Relaxed structures: Fd-3m LaRh2(110) on Fm-3m CeO2(110)

1 cell of LaRh2(110) on 2 of CeO2(110), with [1-10] along [001]; the film is strained by +0.5% and +0.5% in the plane and −0.4% along its normal. The learned potential PET-MAD placed the film on the substrate, for up to three pairs of terminations. DFT then relaxed up to 6 Å on each side of the interface, with the rest of the substrate held and the rest of the film rigid, and the same atoms of each slab alone.

The interface (20 Ce, 10 La, 40 O and 20 Rh atoms), relaxed in r2SCAN+rVV10:
90
Lattice="0 5.4222 0 -7.6681 0 0 0 0 46.08" pbc="T T F"
O -3.834 1.415 7.051
O 0 1.415 7.051
O -3.843 3.987 7.055
O -0.008 3.987 7.055
Ce -5.75 2.706 7.179
Ce -1.916 2.706 7.179
Ce -3.833 5.419 8.815
Ce 0.001 5.419 8.815
O -5.748 1.36 8.926
O -1.915 1.36 8.926
O -5.751 4.057 8.926
O -1.917 4.057 8.926
O -3.833 1.354 10.842
O 0.001 1.354 10.842
O -3.835 4.06 10.841
O -0.001 4.06 10.841
Ce -5.751 2.711 10.886
Ce -1.917 2.711 10.886
Ce -3.834 0 12.75
Ce 0 0 12.75
O -5.751 1.355 12.75
O -1.917 1.355 12.75
O -5.751 4.067 12.75
O -1.917 4.067 12.75
O -3.834 1.355 14.667
O 0 1.355 14.667
Ce -5.751 2.711 14.667
Ce -1.917 2.711 14.667
O -3.834 4.067 14.667
O 0 4.067 14.667
Ce -3.834 0 16.584
Ce 0 0 16.584
O -5.751 1.355 16.584
O -1.917 1.355 16.584
O -5.751 4.067 16.584
O -1.917 4.067 16.584
O -3.834 1.355 18.501
O 0 1.355 18.501
Ce -5.751 2.711 18.501
Ce -1.917 2.711 18.501
O -3.834 4.067 18.501
O 0 4.067 18.501
Ce -7.665 0.008 20.365
Ce -3.836 0.01 20.409
O -5.73 1.376 20.43
O -1.94 4.036 20.431
O -1.943 1.338 20.461
O -5.724 4.088 20.518
O -7.643 1.412 22.285
Ce -1.952 2.657 22.28
O -3.889 1.391 22.435
Ce -5.722 2.769 22.355
O -0.114 4.094 22.409
O -3.659 4.13 22.598
Ce -7.626 0.08 24.053
O -5.774 4.186 24.308
Ce -3.967 0.151 24.357
O -1.891 1.246 24.396
O -5.843 1.456 24.387
O -0.667 4.033 25.584
Rh -2.33 2.581 26.035
La -6.319 2.879 26.205
Rh -4.105 4.149 27.345
Rh -4.141 1.318 27.393
La -1.331 5.408 27.36
Rh -6.183 0.048 28.58
Rh -2.289 2.753 28.638
La -5.425 2.766 29.78
La -3.372 0.062 30.02
Rh -0.478 1.415 29.983
Rh -0.492 4.135 30.002
Rh -6.21 0.06 31.286
Rh -2.453 2.775 31.256
La -1.421 0.057 32.631
Rh -4.3 1.413 32.628
La -7.181 2.77 32.629
Rh -4.3 4.127 32.628
Rh -2.353 2.766 33.928
Rh -6.236 0.057 33.99
La -3.28 0.056 35.326
La -5.285 2.766 35.266
Rh -0.487 1.398 35.385
Rh -0.484 4.138 35.382
Rh -2.406 2.768 36.554
Rh -6.262 0.056 36.699
Rh -4.318 1.422 37.816
Rh -4.32 4.117 37.811
La -7.128 2.783 38.045
La -1.891 0.072 38.477
Rh -2.191 2.796 39.07

The strained slab of Fd-3m LaRh2(110) alone (10 La and 20 Rh atoms), relaxed in r2SCAN+rVV10:
30
Lattice="0 5.4222 0 -7.6681 0 0 0 0 25.92" pbc="T T F"
Rh -2.212 2.805 6.474
La -1.871 0.07 7.151
La -7.153 2.787 7.591
Rh -4.298 1.431 7.78
Rh -4.306 4.131 7.788
Rh -6.281 0.077 8.885
Rh -2.373 2.782 9.022
Rh -0.471 1.431 10.229
Rh -0.471 4.14 10.226
La -3.287 0.074 10.29
La -5.276 2.785 10.312
Rh -6.237 0.074 11.597
Rh -2.391 2.787 11.626
La -1.419 0.073 12.971
Rh -4.298 1.429 12.968
La -7.18 2.786 12.969
Rh -4.298 4.143 12.968
Rh -6.234 0.073 14.33
Rh -2.352 2.782 14.268
La -5.283 2.782 15.606
La -3.278 0.072 15.666
Rh -0.486 1.414 15.725
Rh -0.482 4.154 15.723
Rh -2.404 2.784 16.894
Rh -6.261 0.072 17.04
Rh -4.316 1.438 18.156
Rh -4.318 4.133 18.151
La -7.126 2.799 18.386
La -1.889 0.088 18.817
Rh -2.189 2.812 19.41

The interface (20 Ce, 10 La, 40 O and 20 Rh atoms), relaxed in r2SCAN+rVV10:
90
Lattice="0 5.4222 0 -7.6681 0 0 0 0 44.8" pbc="T T F"
O -3.834 1.415 6.808
O 0 1.415 6.808
O -3.843 3.987 6.812
O -0.008 3.987 6.812
Ce -5.75 2.706 6.936
Ce -1.916 2.706 6.936
Ce -3.833 5.419 8.572
Ce 0.001 5.419 8.572
O -5.748 1.36 8.683
O -1.915 1.36 8.683
O -5.751 4.057 8.684
O -1.917 4.057 8.684
O -3.833 1.354 10.6
O 0.001 1.354 10.6
Ce -5.751 2.711 10.644
Ce -1.917 2.711 10.644
O -3.835 4.06 10.598
O -0.001 4.06 10.598
Ce -3.834 0 12.508
Ce 0 0 12.508
O -5.751 1.355 12.508
O -1.917 1.355 12.508
O -5.751 4.067 12.508
O -1.917 4.067 12.508
O -3.834 1.355 14.425
O 0 1.355 14.425
Ce -5.751 2.711 14.425
Ce -1.917 2.711 14.425
O -3.834 4.067 14.425
O 0 4.067 14.425
Ce -3.834 0 16.342
Ce 0 0 16.342
O -5.751 1.355 16.342
O -1.917 1.355 16.342
O -5.751 4.067 16.342
O -1.917 4.067 16.342
O -3.834 1.355 18.259
O 0 1.355 18.259
Ce -5.751 2.711 18.259
Ce -1.917 2.711 18.259
O -3.834 4.067 18.259
O 0 4.067 18.259
Ce 0 0 20.118
Ce -3.834 0.001 20.159
O -5.736 1.357 20.175
O -1.938 1.359 20.225
O -5.731 4.065 20.225
O -1.932 4.066 20.175
O -7.628 1.366 22.061
Ce -5.735 2.715 22.13
Ce -1.933 2.709 22.127
O -0.042 4.058 22.062
O -3.899 1.348 22.183
O -3.768 4.076 22.184
Ce -0.001 0.002 23.773
Ce -3.834 0.002 23.991
O -1.884 1.351 23.981
O -5.784 4.078 23.979
O -5.848 1.307 24.293
O -1.821 4.124 24.299
Rh -2.002 1.383 26.009
Rh -5.672 4.058 26.009
La -6.372 1.425 26.67
La -1.296 4.019 26.68
Rh -3.836 0.01 27.37
Rh -3.836 2.722 27.469
Rh -1.841 1.336 28.623
Rh -5.833 4.108 28.622
Rh -0.004 0.011 29.905
La -4.88 1.371 29.896
Rh -0.003 2.723 29.893
La -2.796 4.073 29.898
Rh -1.919 1.367 31.285
Rh -5.756 4.079 31.282
Rh -3.836 0.012 32.63
La -6.718 1.368 32.631
Rh -3.836 2.725 32.63
La -0.957 4.077 32.633
Rh -1.896 1.366 33.996
Rh -5.777 4.077 33.995
La -4.795 1.364 35.209
La -2.883 4.077 35.212
Rh -0.003 0.012 35.386
Rh -0.001 2.724 35.388
Rh -1.896 1.368 36.682
Rh -5.777 4.076 36.687
Rh -3.846 2.704 37.798
Rh -3.825 5.416 37.799
La -6.42 1.379 38.007
La -1.279 4.093 38.026

The strained slab of Fd-3m LaRh2(110) alone (10 La and 20 Rh atoms), relaxed in r2SCAN+rVV10:
30
Lattice="0 5.4222 0 -7.6681 0 0 0 0 25.6" pbc="T T F"
Rh -1.793 1.36 6.837
Rh -5.88 4.078 6.835
La -6.551 1.364 7.588
La -1.126 4.076 7.591
Rh -3.838 0.008 8.106
Rh -3.839 2.719 8.104
Rh -1.88 1.364 9.377
Rh -5.798 4.074 9.375
Rh -0.004 0.009 10.625
La -4.838 1.364 10.612
Rh -0.004 2.72 10.626
La -2.838 4.075 10.613
Rh -1.919 1.363 12.014
Rh -5.757 4.075 12.011
Rh -3.836 0.008 13.358
La -6.718 1.365 13.36
Rh -3.837 2.721 13.359
La -0.957 4.074 13.362
Rh -1.897 1.362 14.725
Rh -5.778 4.074 14.724
La -4.795 1.36 15.938
La -2.883 4.074 15.941
Rh -0.003 0.009 16.115
Rh -0.001 2.72 16.117
Rh -1.897 1.365 17.411
Rh -5.777 4.073 17.416
Rh -3.846 2.7 18.526
Rh -3.825 5.413 18.528
La -6.421 1.376 18.736
La -1.279 4.089 18.755

The interface (20 Ce, 10 La, 40 O and 20 Rh atoms), relaxed in r2SCAN+rVV10:
90
Lattice="0 5.4222 0 -7.6681 0 0 0 0 44.8" pbc="T T F"
O -3.834 1.415 6.759
O 0 1.415 6.759
O -3.843 3.987 6.763
O -0.008 3.987 6.763
Ce -5.75 2.706 6.887
Ce -1.916 2.706 6.887
Ce -3.833 5.419 8.522
Ce 0.001 5.419 8.522
O -5.748 1.36 8.634
O -1.915 1.36 8.634
O -5.751 4.057 8.634
O -1.917 4.057 8.634
O -3.835 4.06 10.549
O -0.001 4.06 10.549
O -3.833 1.354 10.55
O 0.001 1.354 10.55
Ce -5.751 2.711 10.594
Ce -1.917 2.711 10.594
Ce -3.834 0 12.458
Ce 0 0 12.458
O -5.751 1.355 12.458
O -1.917 1.355 12.458
O -5.751 4.067 12.458
O -1.917 4.067 12.458
O -3.834 1.355 14.375
O 0 1.355 14.375
Ce -5.751 2.711 14.375
Ce -1.917 2.711 14.375
O -3.834 4.067 14.375
O 0 4.067 14.375
Ce -3.834 0 16.292
Ce 0 0 16.292
O -5.751 1.355 16.292
O -1.917 1.355 16.292
O -5.751 4.067 16.292
O -1.917 4.067 16.292
O -3.834 1.355 18.209
O 0 1.355 18.209
Ce -5.751 2.711 18.209
Ce -1.917 2.711 18.209
O -3.834 4.067 18.209
O 0 4.067 18.209
Ce -3.839 0.001 20.086
Ce -0.006 0.001 20.079
O -5.745 1.357 20.176
O -1.936 1.366 20.164
O -5.745 4.067 20.177
O -1.936 4.057 20.163
Ce -1.916 2.712 22.032
O -0.051 1.367 22.063
Ce -5.772 2.713 22.065
O -0.052 4.058 22.065
O -3.808 1.356 22.151
O -3.807 4.068 22.151
Ce -7.611 0.004 23.811
Ce -3.977 0.001 23.848
O -5.838 1.352 24.049
O -5.839 4.077 24.047
O -1.731 1.33 24.468
O -1.733 4.105 24.472
La -0.5 2.717 25.939
Rh -5.271 1.429 26.183
Rh -5.273 4.009 26.186
La -2.501 0.008 26.495
Rh -7.245 0.009 27.454
Rh -3.565 2.719 27.66
Rh -1.518 1.387 28.833
Rh -1.518 4.054 28.832
La -4.497 0.01 28.948
La -6.401 2.721 28.88
Rh -7.294 0.01 30.183
Rh -3.451 2.721 30.225
La -2.502 0.008 31.566
Rh -5.381 1.365 31.563
La -0.595 2.721 31.564
Rh -5.382 4.078 31.563
Rh -7.298 0.009 32.905
Rh -3.468 2.721 32.902
La -4.368 0.011 34.305
Rh -1.549 1.365 34.302
La -6.407 2.721 34.309
Rh -1.545 4.075 34.303
Rh -7.351 0.009 35.573
Rh -3.414 2.722 35.564
Rh -5.378 1.36 36.831
Rh -5.384 4.072 36.832
La -2.703 0.012 37.371
La -0.395 2.722 37.377
Rh -7.369 0.014 38.079
Rh -3.382 2.72 38.069

The strained slab of Fd-3m LaRh2(110) alone (10 La and 20 Rh atoms), relaxed in r2SCAN+rVV10:
30
Lattice="0 5.4222 0 -7.6681 0 0 0 0 25.6" pbc="T T F"
La -2.853 0.246 6.886
La -0.365 2.955 6.903
Rh -5.618 1.692 7.125
Rh -5.241 4.402 7.121
Rh -7.407 0.055 8.182
Rh -3.45 2.768 8.18
Rh -1.608 1.37 9.5
Rh -1.578 4.08 9.502
La -4.468 0.02 9.693
La -6.385 2.73 9.691
Rh -7.362 0.017 10.874
Rh -3.496 2.727 10.872
La -2.548 0.012 12.263
Rh -5.427 1.369 12.26
La -0.64 2.725 12.261
Rh -5.427 4.082 12.26
Rh -7.343 0.012 13.602
Rh -3.513 2.725 13.599
La -4.413 0.015 15.002
Rh -1.595 1.369 14.999
La -6.452 2.725 15.006
Rh -1.591 4.079 15
Rh -7.396 0.013 16.27
Rh -3.459 2.726 16.261
Rh -5.423 1.364 17.528
Rh -5.43 4.076 17.529
La -2.748 0.016 18.068
La -0.441 2.726 18.074
Rh -7.414 0.018 18.776
Rh -3.427 2.724 18.766
